Relaxed crystal structures

Li5Cu3S4 (P-43m), relaxed in r2SCAN:
{"group": "P-43m", "cell": {"a": 5.565}, "sites": [["Li", "1a", 0, 0, 0], ["Li", "1b", 0.5, 0.5, 0.5], ["Li", "3d", 0.5, 0, 0], ["Cu", "3c", 0, 0.5, 0.5], ["S", "4e", 0.253, 0.253, 0.253]]}

Cu3PaS4 (P-43m), relaxed in r2SCAN:
{"group": "P-43m", "cell": {"a": 5.723}, "sites": [["Cu", "3c", 0, 0.5, 0.5], ["Pa", "1b", 0.5, 0.5, 0.5], ["S", "4e", 0.2459, 0.2459, 0.2459]]}

LiCu3SiS4 (P-43m), relaxed in r2SCAN:
{"group": "P-43m", "cell": {"a": 5.258}, "sites": [["Si", "1a", 0, 0, 0], ["Cu", "3c", 0, 0.5, 0.5], ["Li", "1b", 0.5, 0.5, 0.5], ["S", "4e", 0.2369, 0.2369, 0.2369]]}

Cu2Mg3S4 (P-43m), relaxed in r2SCAN:
{"group": "P-43m", "cell": {"a": 5.617}, "sites": [["Cu", "1a", 0, 0, 0], ["Cu", "1b", 0.5, 0.5, 0.5], ["Mg", "3c", 0, 0.5, 0.5], ["S", "4e", 0.2483, 0.2483, 0.2483]]}

NaCu3HfS4 (P-43m), relaxed in r2SCAN:
{"group": "P-43m", "cell": {"a": 5.73}, "sites": [["Na", "1a", 0, 0, 0], ["Cu", "3c", 0, 0.5, 0.5], ["Hf", "1b", 0.5, 0.5, 0.5], ["S", "4e", 0.2631, 0.2631, 0.2631]]}

Cu3MgScS4 (P-43m), relaxed in r2SCAN:
{"group": "P-43m", "cell": {"a": 5.569}, "sites": [["Mg", "1a", 0, 0, 0], ["Cu", "3c", 0, 0.5, 0.5], ["Sc", "1b", 0.5, 0.5, 0.5], ["S", "4e", 0.2529, 0.2529, 0.2529]]}
